Relaxed point defects in La7RhCu6O21 (R-3)

Each is one defect in a periodic cell, named by the atoms that it adds and removes. Nearby atoms may have rearranged, and its site needn't be the most stable one. Unless it was free, the lattice is the bulk crystal's, which may come from another functional.

One Cu vacancy (Cu23La28O84Rh4, net moment 1 μB), relaxed in r2SCAN:
139
Lattice="7.3318 -4.233 8.7838 -7.3318 -4.233 8.7838 0 0 -26.3514" pbc="T T T"
O -0.913 -1.287 -20.96
La 2.137 -2.478 -20.873
Rh -0.012 -0.021 -19.769
O -5.887 -3.489 -18.689
O -3.356 -2.171 -18.667
La -1.11 -3.233 -18.588
O 0.655 -1.501 -18.644
Cu 2.091 -2.415 -17.579
La -4.06 -3.667 -16.505
O 3.366 -3.439 -16.478
O 0.607 -3.027 -16.471
La 0 -0.022 -16.489
O -1.756 -4.352 -16.419
O -1.886 -1.594 -16.428
Cu 4.178 -4.865 -15.381
Cu -1.015 -3.01 -15.346
O -4.424 -5.229 -14.273
O -0.214 -4.489 -14.289
La -7.322 -4.227 -14.314
O 5.005 -3.425 -14.305
La 2.181 -2.483 -14.32
O -0.06 -1.678 -14.274
O 2.588 -4.85 -14.246
O -2.649 -3.048 -14.244
Cu 1.042 -5.45 -13.171
Cu -4.197 -3.626 -13.182
Rh 0.002 -0.005 -13.174
O 2.325 -6.406 -12.05
La 4.113 -4.831 -12.093
O -2.932 -4.644 -12.075
O -5.738 -4.356 -12.112
O 1.293 -3.801 -12.088
La -1.054 -3.111 -12.084
O 3.707 -2.396 -12.116
O -0.455 -6.035 -12.041
O 1.262 -0.852 -11.949
Cu -2.114 -6.058 -10.997
Cu 2.091 -2.392 -10.98
O -2.271 -2.043 -9.961
O -1.406 -7.546 -9.89
O -3.764 -6.022 -9.898
La 1.049 -5.371 -9.881
O -1.304 -4.637 -9.878
O 2.926 -3.802 -9.9
La -4.105 -3.605 -9.875
O 0.478 -2.402 -9.861
O 5.721 -4.112 -9.844
Cu 4.193 -4.835 -8.783
Cu -1.042 -3.012 -8.794
O 0.087 -6.797 -7.702
La -2.159 -6.008 -7.701
O 2.656 -5.44 -7.711
O -5.007 -5.035 -7.673
O 0.215 -4.005 -7.669
O -2.599 -3.613 -7.732
O 4.393 -3.226 -7.671
La 2.116 -2.461 -7.72
O -0.961 -1.36 -7.698
Cu 1.041 -5.453 -6.598
Cu -4.183 -3.606 -6.588
Rh 0.02 -0.02 -6.561
O 0.82 -1.539 -5.587
O 1.869 -6.865 -5.525
O -0.58 -5.445 -5.485
O -3.341 -5.021 -5.516
La 4.131 -4.874 -5.528
O 1.864 -4.064 -5.481
La -1.068 -3.078 -5.497
O -3.336 -2.215 -5.476
O -5.792 -3.526 -5.398
Cu -2.095 -6.05 -4.402
Cu 2.098 -2.419 -4.387
O 5.787 -4.947 -3.42
O 0.521 -2.994 -3.373
O -0.711 -6.992 -3.306
O 3.323 -6.267 -3.297
La 1.067 -5.344 -3.314
O -1.859 -4.435 -3.294
La -4.132 -3.598 -3.267
O 3.297 -3.45 -3.256
O -1.902 -1.61 -3.203
Cu 4.164 -4.872 -2.224
Cu -1.02 -3.023 -2.185
O 4.892 -3.497 -1.172
La -2.117 -5.981 -1.081
O -4.376 -5.239 -1.101
O 2.577 -4.899 -1.063
O -0.195 -4.486 -1.142
O -0.064 -1.687 -1.077
O 0.903 -7.182 -1.028
O -2.622 -3.077 -1.037
La 2.276 -2.411 -1.019
Cu 1.04 -5.457 0.005
Cu -4.196 -3.63 0.009
La 4.127 -4.737 1.045
O -5.793 -4.324 0.981
O -0.497 -6.033 1.08
O 1.289 -3.847 1.104
La -1.047 -3.106 1.108
O 3.618 -2.381 1.137
O 1.347 -0.9 1.118
O 2.305 -6.417 1.154
O -2.964 -4.658 1.155
Cu -2.098 -6.065 2.226
Cu 2.076 -2.413 2.211
O -1.243 -7.624 3.15
La 1.054 -5.375 3.292
O -1.284 -4.643 3.296
O 2.951 -3.822 3.294
La -4.096 -3.65 3.337
O 0.47 -2.424 3.291
O -2.322 -2.042 3.268
O -3.676 -6.088 3.37
O 5.817 -4.165 3.439
Cu 4.193 -4.851 4.405
Cu -1.042 -3.023 4.396
O 2.634 -5.432 5.447
O 0.052 -6.813 5.501
O -5.008 -5.033 5.487
O 0.209 -4.003 5.511
O -2.568 -3.585 5.486
O 4.398 -3.245 5.5
La -2.194 -6.003 5.694
Cu 1.055 -5.44 6.575
Cu -4.214 -3.58 6.584
O 1.919 -6.859 7.63
La -0.119 -8.359 7.73
O -0.441 -5.523 7.709
O -3.39 -4.879 7.662
La 4.12 -4.896 7.702
O 1.861 -4.025 7.673
Rh 7.313 -4.237 8.78
La 0.953 -5.43 9.841
O 3.3 -6.268 9.889
O 5.804 -4.99 9.852
O -0.808 -7.129 9.962
La -2.148 -6.015 11.929
O 0.957 -7.149 12.145
La -0.007 -8.456 14.333
